Relaxed structures: amorphous SiO2/HfO2 with an oxide layer of 75% Li and 25% Bi

Each slab has the added oxide between SiO2 below and HfO2 above. Learned potentials melted, quenched and relaxed it. DFT then relaxed only its middle, for up to 12 steps.

A slab (Bi2Hf24Li6O102Si24), relaxed in r2SCAN:
158
Lattice="10.5 0 0 0 10.5 0 0 0 28" pbc="T T F"
O 2.688 8.373 5.296
O 5.634 8.903 5.335
O 8.114 7.74 5.393
O 8.917 5.226 5.628
O 0.233 7.231 5.617
O 9.83 2.774 5.84
O 7.098 3.295 6.044
O 2.514 5.866 5.966
Si 4.132 8.754 5.998
O 1.936 1.716 6.116
Si 9.237 6.753 6.056
Si 1.753 7.309 6.143
Si 7.04 8.724 6.14
O 4.581 2.198 6.306
Si 8.638 3.799 6.341
O 4.945 4.82 6.286
O 7.721 10.191 6.359
O 3.812 10.216 6.606
O 10.269 0.332 6.712
Si 0.407 1.832 6.668
Si 5.612 3.394 6.71
Si 3.354 1.25 6.817
Si 3.883 5.871 6.861
O 4.424 7.41 6.886
Si 8.854 0.055 7.471
O 9.16 6.843 7.679
O 6.888 8.104 7.661
O 1.863 7.658 7.763
O 8.757 3.938 7.968
O 0.353 2.418 8.206
O 8.46 1.379 8.321
O 5.71 3.415 8.314
O 3.043 1.366 8.385
O 3.432 5.638 8.416
Si 8.254 7.881 8.533
O 9.001 9.326 8.516
Si 9.342 2.672 8.799
Si 2.546 6.866 9.041
O 4.676 10.051 9.548
Si 3.917 0.991 9.738
Si 4.991 3.505 9.762
O 3.535 7.797 9.888
Li 6.95 0.974 10.026
O 1.273 6.611 9.994
O 8.209 7.223 10.002
O 5.274 1.885 10.054
O 3.438 3.592 10.161
O 9.194 2.666 10.389
O 5.832 4.59 10.579
Si 4.594 8.762 10.553
O 6.023 8.083 10.706
O 10.039 0.122 11.179
O 3.147 0.952 11.175
Si 7.334 7.431 11.371
Si 9.307 1.43 11.581
Si 1.308 6.221 11.584
O 0.645 4.767 11.725
Li 9.936 8.867 11.704
O 7.671 1.049 11.858
O 2.847 5.957 12.007
O 4.248 9.297 12.041
Li 9.48 4.161 12.086
Bi 2.731 3.869 12.192
Si 6.028 4.685 12.203
O 6.923 6.081 12.252
Si 3.946 0.321 12.486
O 6.938 3.385 12.506
O 0.683 7.417 12.518
O 8.195 8.194 12.453
O 5.259 1.216 12.82
O 9.787 2.348 12.803
Si 6.751 1.843 12.985
O 4.681 4.559 13.031
O 3.035 0.333 13.767
O 8.93 4.876 13.857
Li 8.395 9.326 14.092
Si 0.676 7.467 14.217
Hf 7.948 6.651 14.376
O 7.324 1.786 14.493
Li 4.437 5.838 14.594
O 9.676 7.871 14.584
O 1.646 8.741 14.636
Bi 9.266 3.05 14.754
O 1.195 6.075 14.847
O 6.305 5.569 14.889
O 7.006 8.383 14.942
Si 2.061 10.272 14.92
O 0.908 0.892 15.094
O 8.33 6.311 16.381
O 2.792 10.406 16.398
O 5.251 3.349 16.507
O 3.354 6.503 16.504
O 5.426 10.48 16.5
O 7.985 0.106 16.605
O 7.824 3.412 16.627
O 2.252 3.417 16.719
Hf 6.495 5.102 16.815
Hf 1.619 5.54 16.819
Hf 6.699 8.901 16.811
Hf 6.47 1.697 16.883
Hf 1.39 1.49 17.001
O 5.944 7.028 17.114
O 0.561 7.186 17.427
Li 1.519 8.732 17.368
O 10.103 1.994 17.611
O 0.486 10.195 17.686
O 10.338 4.823 17.768
Hf 3.896 3.442 18.109
Hf 9.289 6.718 18.064
Hf 9.187 0.066 18.176
Hf 4.243 6.986 18.238
Hf 4.046 10.343 18.161
Hf 8.995 3.493 18.278
O 8.287 8.612 18.348
O 5.101 1.677 18.38
O 5.12 5.05 18.386
O 5.349 8.874 18.479
O 2.604 1.573 18.635
O 2.837 8.645 18.65
O 7.792 1.692 18.665
O 2.606 5.201 18.668
O 7.855 5.188 18.675
O 3.825 3.414 20.311
O 9.076 3.406 20.313
O 3.831 6.906 20.311
O 9.08 6.909 20.31
O 3.83 10.404 20.314
O 9.079 10.406 20.312
O 1.3 3.407 20.508
O 6.55 3.408 20.507
O 1.306 6.909 20.502
O 6.555 6.909 20.51
O 1.303 10.408 20.508
O 6.553 10.406 20.504
Hf 2.416 1.658 20.797
Hf 7.667 1.658 20.797
Hf 2.419 5.159 20.795
Hf 7.667 5.158 20.796
Hf 2.422 8.659 20.797
Hf 7.672 8.658 20.798
Hf 5.079 3.408 21.894
Hf 10.33 3.406 21.897
Hf 5.084 6.907 21.896
Hf 10.337 6.907 21.892
Hf 5.087 10.406 21.895
Hf 10.334 10.405 21.896
O 0.98 1.656 22.324
O 3.79 1.663 22.266
O 6.23 1.656 22.32
O 9.039 1.658 22.27
O 0.98 5.158 22.318
O 3.787 5.161 22.271
O 6.229 5.156 22.321
O 9.04 5.161 22.267
O 0.987 8.656 22.319
O 3.795 8.657 22.271
O 6.236 8.659 22.322
O 9.046 8.659 22.27

A slab (Bi2Hf24Li6O102Si24), relaxed in r2SCAN:
158
Lattice="10.5 0 0 0 10.5 0 0 0 28" pbc="T T F"
O 8.064 9.692 5.173
O 6.904 7.275 5.414
O 8.141 2.042 5.614
O 1.685 6.778 5.684
O 9.667 7.594 5.689
O 1.143 9.414 5.678
O 4.306 6.373 5.811
Si 8.178 8.204 5.878
O 1.596 1.596 5.992
O 2.412 4.269 6.052
Si 8.206 0.493 6.168
Si 0.683 7.931 6.212
Si 2.838 5.842 6.338
O 10.346 3.455 6.367
Si 5.647 7.048 6.466
Si 0.858 0.258 6.56
Si 1.409 3.101 6.625
O 9.749 0.4 6.682
Si 8.802 3.103 6.691
O 8.108 4.556 6.866
O 5.395 8.51 7.196
O 6.993 0.261 7.263
O 7.948 8.412 7.499
O 6.148 6.028 7.615
O 0.767 7.976 7.842
O 2.857 6.079 7.932
Si 6.639 9.309 7.931
O 8.52 2.298 8.087
O 1.36 10.481 8.083
O 1.627 2.932 8.212
Si 7.375 5.182 8.183
Si 0.899 9.18 8.933
O 4.341 4.071 9
O 6.852 3.969 9.117
Li 3.272 0.103 9.166
O 8.226 6.12 9.187
Si 3.269 5.254 9.289
O 6.002 9.669 9.334
Si 7.499 2.517 9.39
O 5.975 1.881 9.655
O 2.433 8.868 9.658
Si 1.865 2.854 9.792
O 3.273 1.955 9.969
O 10.334 9.431 10.047
Si 4.711 2.866 10.076
O 2.11 4.437 10.159
O 3.808 6.455 10.193
O 0.64 2.118 10.509
O 8.431 2.278 10.705
Si 8.131 6.744 10.708
Si 3.186 7.847 10.744
O 7.289 8.138 10.777
Si 6.074 9.184 10.896
O 9.637 6.976 11.191
O 4.535 8.623 11.217
Si 9.868 2.136 11.549
O 4.782 3.426 11.562
O 7.239 5.792 11.674
O 2.127 7.492 11.88
O 6.191 10.395 11.878
Bi 0.132 8.582 12.085
O 9.778 0.728 12.357
O 10.118 3.394 12.488
Li 6.924 1.417 12.574
Li 2.32 5.791 12.812
Bi 4.03 0.045 13.068
Si 7.444 5.693 13.302
O 9.045 5.55 13.438
Hf 4.724 3.64 13.587
O 5.394 1.679 13.746
O 2.814 2.581 13.831
O 6.559 4.427 13.784
Si 10.117 4.401 13.797
Si 9.316 0.343 13.953
O 1.044 5.118 14.04
O 9.22 9.193 14.006
O 7.927 1.099 14.142
O 3.737 5.349 14.133
O 2.057 9.694 14.091
O 7.112 7.006 14.2
O 5.173 9.595 14.463
O 0.079 0.83 14.84
O 9.525 3.611 15.053
Hf 6.252 0.495 15.321
Si 1.366 10.433 15.34
Si 2.844 2.437 15.433
Li 5.722 6.565 15.568
Hf 8.287 7.964 15.627
O 4.394 2.974 15.701
Hf 2.38 5.359 15.694
O 2.499 0.967 15.98
O 7.754 9.912 16.133
O 9.283 6.269 16.175
O 1.855 3.459 16.3
Hf 8.508 4.264 16.606
O 0.803 9.625 16.621
O 6.595 5.182 16.677
O 1.374 6.574 16.793
O 6.701 7.715 16.807
O 5.452 0.055 17.066
O 3.842 5.374 17.111
O 7.053 2.766 17.158
Hf 5.094 3.862 17.487
O 9.605 3.067 17.838
O 9.036 8.287 17.849
Hf 10.338 6.571 18.053
Hf 6.959 9.701 18.112
O 3.567 2.699 18.258
Li 4.455 0.932 18.401
O 8.676 5.415 18.442
Hf 6.925 6.384 18.43
Hf 10.488 9.817 18.395
O 8.727 0.36 18.458
Hf 1.599 2.939 18.474
Hf 8.058 2.182 18.803
Li 2.712 6.156 18.832
O 0.862 1.126 18.982
O 1.017 4.799 18.953
O 6.313 1.083 19.119
O 5.908 4.741 19.103
O 0.756 8.091 19.078
O 6.152 8.146 19.13
O 2.18 2.888 20.705
O 7.435 2.884 20.713
O 2.184 6.383 20.705
O 7.435 6.378 20.71
O 2.18 9.881 20.704
O 7.429 9.887 20.712
O 4.905 2.884 20.898
O 10.156 2.888 20.909
O 4.908 6.384 20.907
O 10.156 6.387 20.902
O 4.903 9.886 20.907
O 10.149 9.884 20.897
Hf 0.765 1.134 21.185
Hf 6.02 1.136 21.196
Hf 0.77 4.638 21.19
Hf 6.022 4.633 21.193
Hf 0.769 8.137 21.187
Hf 6.018 8.135 21.193
Hf 3.432 2.883 22.289
Hf 8.683 2.885 22.3
Hf 3.432 6.383 22.293
Hf 8.685 6.384 22.295
Hf 3.429 9.884 22.292
Hf 8.683 9.883 22.294
O 2.133 1.134 22.658
O 4.574 1.138 22.717
O 7.386 1.138 22.672
O 9.828 1.13 22.713
O 2.134 4.639 22.668
O 4.576 4.63 22.712
O 7.386 4.634 22.671
O 9.83 4.639 22.718
O 2.136 8.136 22.662
O 4.577 8.133 22.718
O 7.389 8.134 22.663
O 9.831 8.137 22.715

A slab (Bi2Hf24Li6O102Si24), relaxed in r2SCAN:
158
Lattice="10.5 0 0 0 10.5 0 0 0 28" pbc="T T F"
O 3.106 8.949 5.16
O 0.48 10.253 5.189
O 5.95 8.423 5.311
O 4.925 0.256 5.64
O 8.492 9.428 5.747
Si 4.584 9.181 5.838
O 8.967 1.576 5.889
Si 1.683 9.349 5.883
O 7.892 6.78 5.986
Si 9.61 0.079 6.067
Si 7.364 8.308 6.155
O 0.907 7.991 6.276
O 6.48 2.259 6.403
O 8.209 4.13 6.579
O 10.202 5.732 6.698
Si 5.309 1.259 6.844
Si 8.014 2.541 6.811
Si 8.597 5.654 6.93
O 3.987 2.076 7.213
O 2.145 10.183 7.195
Si 0.682 6.831 7.354
O 4.511 8.769 7.432
O 10.131 0.107 7.625
O 2.105 6.207 7.726
O 7.072 8.589 7.738
O 5.833 0.377 8.107
Si 1.116 0.447 8.188
O 1.533 2.036 8.173
O 8.243 2.182 8.383
Si 3.064 2.583 8.411
Si 5.747 9.278 8.377
O 3.358 4.165 8.479
O 8.265 6.064 8.48
O 0.012 7.313 8.759
Si 2.675 5.5 9.046
Si 9.316 6.606 9.644
O 3.873 6.464 9.701
O 1.302 10.473 9.734
Si 7.472 1.793 9.808
O 3.592 1.953 9.799
O 5.662 8.856 9.906
O 7.534 0.198 10.23
O 5.983 2.328 10.23
O 2.039 5.305 10.571
O 9.757 5.45 10.584
O 8.87 7.9 10.618
O 8.43 2.565 10.843
Si 6.405 9.798 10.996
Si 4.556 1.667 11.116
Si 1.442 0.651 11.192
Si 3.471 6.017 11.217
O 0.457 1.958 11.344
Li 0.502 4.453 11.283
O 5.234 0.228 11.568
Li 6.168 3.817 11.653
O 2.906 1.076 11.821
O 4.364 4.873 11.864
Si 9.476 2.284 12.013
Si 8.351 7.931 12.159
Li 0.497 8.456 12.2
O 6.992 8.853 12.177
O 3.232 7.211 12.322
O 1.087 10.136 12.401
O 4.831 2.519 12.512
O 9.704 3.784 12.623
O 8.084 6.397 12.588
O 9.007 1.15 13.027
Si 8.53 4.867 13.116
O 9.341 8.661 13.242
O 7.127 4.154 13.271
Hf 4.089 3.944 13.741
Hf 2.208 0.794 13.849
Si 3.36 6.699 13.902
O 2.438 5.366 13.955
O 2.537 2.705 14.1
O 4.806 5.975 14.239
O 9.358 5.344 14.445
Hf 9.361 10.345 14.552
Bi 5.785 1.108 14.684
O 3.722 10.496 14.736
O 0.612 0.484 14.969
O 2.948 7.8 14.993
Bi 6.688 6.577 15.132
Li 1.737 4.018 15.158
O 5.188 3.081 15.307
O 7.901 1.251 15.483
O 5.78 8.375 15.486
Li 1.616 6.565 15.82
Si 9.587 4.942 15.982
O 8.821 3.574 16.346
O 0.648 4.911 16.337
Hf 4.096 9.058 16.263
O 9.056 9.461 16.331
O 3.174 4.369 16.473
O 5.343 0.222 16.703
Si 8.154 2.188 16.805
O 8.859 6.15 16.753
O 5.866 5.771 16.973
Hf 4.885 3.945 17.272
O 2.349 9.831 17.322
O 6.708 2.527 17.566
O 2.006 6.85 17.63
O 9.158 1.386 17.763
Hf 1.986 4.822 18.096
O 4.361 8.11 18.1
O 4.08 2.338 18.224
Hf 9.092 9.838 18.222
O 1.337 2.861 18.307
Hf 5.63 0.972 18.543
O 7.624 8.015 18.479
Hf 2.269 1.176 18.572
O 10.398 8.195 18.633
Hf 9.129 6.546 18.668
Hf 5.93 6.951 18.654
Hf 1.936 8.429 18.686
O 3.971 5.071 18.938
O 7.334 0.034 19.099
O 0.575 0.054 19.111
Li 9.982 2.411 19.1
O 0.24 5.307 19.121
O 3.914 0.028 19.208
O 7.414 5.487 19.171
O 2.169 1.38 20.738
O 5.67 1.379 20.742
O 9.171 1.38 20.742
O 2.172 6.631 20.747
O 5.671 6.627 20.745
O 9.174 6.631 20.744
O 2.174 4.104 20.937
O 5.673 4.101 20.938
O 9.174 4.104 20.942
O 2.174 9.352 20.94
O 5.674 9.351 20.936
O 9.172 9.352 20.938
Hf 0.423 5.219 21.229
Hf 3.924 5.218 21.227
Hf 7.423 5.216 21.226
Hf 0.422 10.467 21.223
Hf 3.924 10.465 21.222
Hf 7.424 10.467 21.225
Hf 2.173 2.629 22.324
Hf 5.672 2.629 22.328
Hf 9.173 2.629 22.328
Hf 2.172 7.881 22.332
Hf 5.673 7.88 22.328
Hf 9.172 7.88 22.329
O 0.422 1.334 22.695
O 3.922 1.333 22.693
O 7.424 1.333 22.699
O 0.422 6.585 22.703
O 3.924 6.584 22.7
O 7.423 6.584 22.698
O 0.426 3.774 22.752
O 3.923 3.775 22.752
O 7.422 3.774 22.754
O 0.422 9.028 22.752
O 3.924 9.026 22.752
O 7.421 9.025 22.753

A slab (Bi2Hf24Li6O102Si24), relaxed in r2SCAN:
158
Lattice="10.5 0 0 0 10.5 0 0 0 28" pbc="T T F"
O 5.563 3.87 5.298
O 8.309 4.967 5.313
O 2.836 3.386 5.533
O 0.028 6.51 5.572
O 0.514 9.245 5.688
O 0.252 3.848 5.796
O 1.137 1.319 5.99
Si 7.028 4.199 6
Si 9.777 5.136 6.034
O 6.629 0.207 6.193
O 9.182 0.542 6.212
O 7.637 2.713 6.208
Si 4.324 3.213 6.175
O 4.456 1.588 6.303
Si 1.472 2.885 6.269
Si 0.607 7.782 6.402
O 4.326 9.26 6.352
Si 0.201 0.11 6.523
Si 5.103 0.162 6.745
Si 7.81 1.194 6.708
O 2.194 7.564 6.72
O 6.644 5.121 7.295
Si 3.623 8.075 7.291
O 4.559 6.758 7.504
O 4.365 4.037 7.597
O 9.522 5.233 7.621
O 10.154 7.907 7.725
O 1.792 2.909 7.861
Si 5.218 5.362 8.063
O 0.399 10.289 8.145
O 7.838 1.337 8.31
O 5.194 0.178 8.352
O 3.38 8.829 8.716
O 9.975 2.906 8.948
Si 10.381 8.952 8.958
Si 9.401 4.558 9.103
Si 1.76 3.733 9.27
Si 8.58 2.199 9.464
O 2.93 4.872 9.508
Si 4.345 9.904 9.525
O 0.585 4.897 9.633
O 5.5 5.359 9.636
O 7.967 3.745 9.657
O 0.688 7.869 9.949
O 9.147 9.415 9.882
O 9.126 5.938 10.11
O 3.776 0.66 10.431
O 1.984 2.61 10.402
Si 4.194 4.932 10.506
O 5.073 8.785 10.474
Si 0.155 6.405 10.559
O 8.663 1.281 10.794
O 4.424 3.39 10.982
Si 3.364 2.106 11.103
Li 7.796 4.91 11.185
Si 8.884 10.22 11.295
O 4.061 6.228 11.475
Si 4.603 7.771 11.677
O 7.602 9.568 12.02
O 0.555 6.408 12.066
O 10.215 9.987 12.224
Li 1.172 8.216 12.377
O 3.36 8.57 12.411
O 5.921 7.624 12.626
O 3.163 2.063 12.672
O 8.331 4.295 12.804
Si 6.652 9.019 13.229
O 5.357 10.028 13.334
Li 9.521 2.822 13.509
O 0.805 1.431 13.67
Si 10.184 0.209 13.777
O 8.826 1.026 13.817
Si 3.903 9.409 13.768
Si 2.376 1.581 14.027
Bi 5.923 3.745 13.971
O 2.923 0.076 14.182
Bi 9.031 5.671 14.187
Li 2.118 4.624 14.547
O 7.278 8.715 14.646
O 0.009 4.193 14.731
O 0.124 9.571 14.821
O 4.207 4.713 14.887
O 3.937 8.305 14.897
Li 4.965 6.565 15.048
O 7.117 5.078 15.106
Li 7.649 0.979 15.182
O 2.661 2.629 15.177
O 6.522 2.502 15.527
O 1.978 5.09 16.542
O 5.499 7.438 16.641
O 1.903 7.738 16.645
O 8.519 10.428 16.572
O 9.013 5.2 16.717
O 9.088 7.877 16.677
O 5.476 10.062 16.684
O 2.145 10.212 16.733
Hf 3.579 3.803 16.759
Hf 0.201 3.962 16.77
Hf 7.214 8.774 16.773
Hf 0.331 9.008 16.814
Hf 7.382 3.821 16.937
Hf 3.751 8.765 16.921
O 9.203 2.618 17.062
O 5.456 4.529 17.133
O 1.469 2.673 17.609
O 3.963 2.039 17.742
Hf 5.502 0.841 18.226
Hf 2.16 0.974 18.219
Hf 8.76 0.987 18.177
O 7.013 2.169 18.201
Hf 1.946 6.363 18.229
Hf 5.504 6.21 18.262
Hf 9.04 6.505 18.283
O 3.735 7.413 18.438
O 7.228 7.454 18.399
O 0.17 10.472 18.45
O 0.273 7.613 18.53
O 0.234 5.001 18.637
O 3.548 4.884 18.657
O 7.343 4.951 18.718
O 3.783 10.129 18.721
O 7.213 10.108 18.706
O 1.966 0.833 20.342
O 5.471 0.831 20.342
O 8.969 0.835 20.343
O 1.975 6.083 20.356
O 5.474 6.082 20.356
O 8.976 6.088 20.362
O 1.97 3.557 20.547
O 5.473 3.556 20.544
O 1.974 8.804 20.539
O 5.472 8.802 20.54
O 8.973 8.806 20.548
O 8.972 3.56 20.551
Hf 0.223 4.674 20.843
Hf 3.722 4.671 20.836
Hf 7.222 4.674 20.841
Hf 0.224 9.922 20.824
Hf 3.723 9.92 20.822
Hf 7.221 9.919 20.826
Hf 1.969 2.082 21.93
Hf 5.47 2.082 21.929
Hf 8.969 2.082 21.932
Hf 1.976 7.337 21.938
Hf 5.473 7.335 21.939
Hf 8.975 7.338 21.944
O 0.218 0.787 22.299
O 3.721 0.788 22.294
O 7.219 0.787 22.299
O 0.23 6.041 22.319
O 3.726 6.04 22.311
O 7.223 6.04 22.316
O 0.22 3.228 22.365
O 3.72 3.229 22.36
O 7.219 3.229 22.363
O 0.227 8.484 22.358
O 3.724 8.485 22.358
O 7.221 8.483 22.36

A slab (Bi2Hf24Li6O102Si24), relaxed in r2SCAN:
158
Lattice="10.5 0 0 0 10.5 0 0 0 28" pbc="T T F"
O 8.124 0.929 5.236
O 9.106 3.44 5.436
O 7.974 6.078 5.379
O 5.513 0.102 5.549
O 0.269 1.223 5.508
O 7.489 8.835 5.453
Si 9.298 1.867 5.874
Si 7.098 10.354 5.897
O 2.879 0.58 6.048
O 4.642 2.486 6.14
Si 7.268 7.373 6.133
Si 8.251 4.642 6.158
O 5.643 7.14 6.173
O 1.047 9.253 6.312
Si 1.318 0.357 6.428
Si 4.408 0.924 6.432
O 6.774 4.021 6.358
O 4.247 4.987 6.395
O 2.831 7.26 6.492
Si 5.257 3.793 6.827
Si 4.265 6.544 6.815
Si 1.547 7.996 7.218
O 7.22 0.104 7.509
O 9.171 1.807 7.494
O 9.016 5.047 7.547
O 0.276 7.023 7.501
O 8.074 7.434 7.566
O 4.71 0.629 8.022
O 1.049 0.831 7.965
Si 9.333 6.546 8.121
O 5.75 8.758 8.326
O 5.366 3.629 8.439
O 4.401 6.579 8.437
Si 10.263 1.562 8.646
O 2.059 8.61 8.626
Si 6.03 10.327 8.563
O 2.837 3.448 8.999
Si 4.964 7.757 9.383
O 0.367 2.81 9.477
O 9.477 0.529 9.649
Si 4.339 3.677 9.647
Li 3.034 0.788 9.696
O 9.259 6.343 9.694
O 6.681 0.185 9.966
Li 7.083 3.575 10.076
Si 1.719 3.231 10.23
O 3.766 8.256 10.306
Si 2.161 8.612 10.27
O 4.833 2.433 10.541
O 4.643 4.997 10.501
O 6.007 7.246 10.512
Si 8.12 0.83 10.581
O 8.029 2.364 10.79
O 2.193 10.107 10.933
O 0.983 7.797 10.95
O 7.267 5.23 11.137
O 2.467 2.164 11.186
O 1.506 4.499 11.182
Si 8.65 6.119 11.169
Si 5.733 5.859 11.347
Si 3.998 2.121 11.949
O 8.576 7.553 11.89
O 8.205 10.389 11.928
O 9.804 5.42 12.093
O 4.278 0.543 12.16
Li 7.103 8.634 12.519
Si 2.872 10.23 12.534
Si 0.816 4.968 12.565
O 5.198 5.979 12.826
Hf 10.446 7.754 12.76
O 3.149 8.672 12.857
O 4.287 3.247 13.005
O 1.538 6.33 13.06
O 10.315 9.613 13.364
Si 8.834 10.32 13.431
O 2.135 0.628 13.578
O 0.531 4.067 13.87
O 7.449 4.924 14.094
Hf 3.262 7.119 14.116
O 8.938 1.208 14.19
O 7.882 9.228 14.198
Hf 5.504 4.394 14.34
O 9.735 6.998 14.474
Li 0.875 0.168 14.755
O 6.077 2.602 14.885
O 3.462 5.072 14.889
Hf 9.161 5.103 14.987
O 4.982 7.518 15.008
O 2.212 8.087 15.374
Bi 2.063 3.585 15.509
Hf 7.695 1.893 15.647
O 8.995 3.353 16.022
Bi 8.682 8.473 16.116
O 5.729 5.327 16.279
Si 5.534 6.986 16.408
O 0.965 4.984 16.541
O 7.819 0.053 16.629
O 8.581 5.772 16.729
O 0.931 10.441 16.718
O 6.766 7.956 16.81
O 4.125 10.273 16.929
Hf 2.369 9.141 17.067
Li 5.953 9.714 17.13
O 7.211 2.415 17.605
O 4.587 2.957 17.569
O 4.471 6.985 17.641
O 2.288 2.105 18.011
Hf 8.355 4.134 17.956
O 1.439 7.677 18.046
Hf 4.714 4.79 18.099
Hf 4.088 1.144 18.361
O 9.604 2.268 18.426
Hf 1.079 5.828 18.396
Hf 0.711 1.051 18.489
Hf 7.989 0.81 18.562
O 6.118 0.015 18.923
O 6.486 4.745 18.922
O 2.805 4.99 18.921
O 9.837 4.961 18.995
O 2.588 10.205 18.979
O 9.641 10.181 18.967
Li 4.453 7.674 19.342
O 0.966 0.988 20.614
O 4.465 0.995 20.61
O 7.966 0.995 20.613
O 0.969 6.238 20.618
O 4.466 6.246 20.615
O 7.965 6.247 20.618
O 0.968 3.712 20.808
O 4.467 3.72 20.811
O 7.97 3.721 20.806
O 0.966 8.962 20.799
O 4.467 8.969 20.813
O 7.965 8.969 20.811
Hf 2.716 4.833 21.1
Hf 6.218 4.838 21.096
Hf 9.72 4.835 21.099
Hf 2.715 10.082 21.092
Hf 6.216 10.085 21.098
Hf 9.717 10.084 21.093
Hf 0.966 2.244 22.199
Hf 4.465 2.247 22.196
Hf 7.967 2.251 22.195
Hf 0.966 7.499 22.197
Hf 4.466 7.497 22.202
Hf 7.966 7.501 22.202
O 2.715 0.952 22.564
O 6.213 0.957 22.567
O 9.715 0.954 22.566
O 2.714 3.394 22.628
O 6.219 3.397 22.621
O 9.717 3.397 22.625
O 2.719 6.205 22.572
O 6.215 6.207 22.57
O 9.717 6.207 22.571
O 2.711 8.647 22.623
O 6.217 8.649 22.63
O 9.72 8.649 22.622

A slab (Bi2Hf24Li6O102Si24), relaxed in r2SCAN:
158
Lattice="10.5 0 0 0 10.5 0 0 0 28" pbc="T T F"
O 7.371 4.934 5.326
O 4.651 5.591 5.298
O 2.756 3.813 5.534
O 6.246 7.569 5.513
O 1.428 1.684 5.573
O 9.384 2.866 5.568
O 9.777 0.232 5.837
Si 6.162 5.963 5.815
O 4.251 1.66 6
Si 10.389 1.69 6.141
Si 3.29 5.213 6.117
O 2.093 6.323 6.129
O 6.211 10.37 6.139
Si 2.782 2.344 6.222
O 6.855 2.518 6.178
Si 8.045 3.649 6.154
O 8.3 8.687 6.286
O 0.492 8.458 6.476
Si 6.706 8.83 6.459
Si 5.757 1.38 6.613
Si 9.676 9.382 6.721
Si 1.117 7.121 7.167
O 6.214 5.723 7.42
O 8.59 4.231 7.594
O 3.717 4.89 7.647
O 10.267 6.33 7.653
O 10.495 1.789 7.773
O 2.528 2.356 7.841
O 6.161 8.542 7.955
O 5.701 1.542 8.226
O 9.468 9.701 8.292
Si 9.78 4.975 8.419
O 2.06 7.514 8.439
O 0.676 4.146 8.458
Si 5.046 5.304 8.452
Si 1.121 2.605 8.615
O 3.764 9.246 8.702
Si 5.073 8.314 9.078
O 4.787 6.706 9.271
O 5.464 4.06 9.355
Si 2.409 8.743 9.431
Si 5.897 2.497 9.512
O 1.172 9.745 9.641
O 7.496 2.496 9.697
Si 10.07 10.041 9.746
O 9.397 5.123 10.012
O 9.674 1.055 10.107
O 1.453 2.196 10.111
O 5.473 8.908 10.519
Si 8.414 1.795 10.802
O 5.16 1.939 10.799
O 2.931 8.281 10.957
O 9.408 9.156 10.96
O 7.599 0.571 11.497
Si 9.688 4.467 11.556
Si 4.296 9.041 11.646
Si 1.497 2.574 11.697
O 8.915 3.023 11.723
Li 8.5 6.995 11.739
O 0.782 4.072 11.759
O 3.818 0.043 11.921
O 3.065 2.649 12.112
Li 1.857 7.063 12.104
Si 8.391 9.791 12.138
Si 4.324 1.6 12.155
O 7.488 8.464 12.418
O 0.78 1.455 12.575
O 9.192 5.555 12.587
O 4.892 8.273 12.914
O 9.056 10.333 13.45
O 5.136 1.709 13.505
Bi 5.429 4.709 13.645
Si 6.381 8.129 13.643
O 1.955 7.314 13.844
O 6.587 6.583 14.011
Li 8.291 5.516 14.426
Bi 10.416 0.968 14.483
Li 4.922 10.436 14.612
O 6.606 9.257 14.737
O 6.979 3.969 14.794
O 3.753 4.595 14.836
Li 2.283 5.756 14.819
Si 1.983 8.548 14.839
O 0.594 9.448 14.818
O 3.323 9.439 14.922
Li 6.117 2.185 14.955
O 1.858 8.032 16.434
O 8.979 0.165 16.525
O 5.295 0.176 16.591
O 5.36 2.842 16.575
O 1.768 2.869 16.588
O 8.944 2.858 16.586
O 1.754 5.362 16.608
O 8.895 5.373 16.573
O 8.835 8.15 16.617
O 5.302 8.145 16.73
O 5.406 5.341 16.792
Hf 7.065 9.245 16.848
O 1.806 0.056 16.882
Hf 3.637 4.072 16.869
Hf 7.119 4.075 16.93
Hf 0.04 9.308 17.026
Hf 3.652 9.37 17.027
Hf 0.096 4.019 17.09
Hf 8.847 1.447 18.149
Hf 8.826 6.713 18.138
Hf 1.869 1.518 18.21
Hf 5.358 1.483 18.157
Hf 1.855 6.661 18.175
Hf 5.337 6.733 18.201
O 3.609 2.602 18.35
O 7.12 2.595 18.364
O 0.145 7.809 18.376
O 3.501 7.847 18.412
O 7.104 7.833 18.377
O 7.124 0.051 18.513
O 0.093 2.59 18.51
O 0.093 5.3 18.649
O 3.537 5.303 18.579
O 7.186 5.321 18.621
O 10.484 0.042 18.655
O 3.671 0.102 18.662
O 1.85 1.208 20.307
O 5.345 1.206 20.301
O 8.854 1.209 20.299
O 1.85 6.456 20.303
O 5.348 6.457 20.303
O 8.851 6.46 20.301
O 1.848 3.934 20.497
O 5.346 3.936 20.492
O 8.847 3.938 20.494
O 1.851 9.183 20.495
O 5.347 9.185 20.499
O 8.85 9.189 20.495
Hf 0.097 5.054 20.786
Hf 3.597 5.055 20.788
Hf 7.097 5.054 20.786
Hf 0.101 10.305 20.788
Hf 3.598 10.304 20.792
Hf 7.098 10.303 20.786
Hf 1.848 2.47 21.888
Hf 5.346 2.469 21.882
Hf 8.848 2.468 21.881
Hf 1.848 7.719 21.886
Hf 5.348 7.718 21.887
Hf 8.849 7.721 21.883
O 0.098 1.18 22.258
O 3.599 1.181 22.261
O 7.099 1.179 22.252
O 0.096 3.621 22.312
O 3.598 3.622 22.314
O 7.095 3.619 22.308
O 0.099 6.431 22.255
O 3.598 6.429 22.258
O 7.1 6.43 22.255
O 0.099 8.873 22.312
O 3.597 8.871 22.319
O 7.098 8.87 22.312
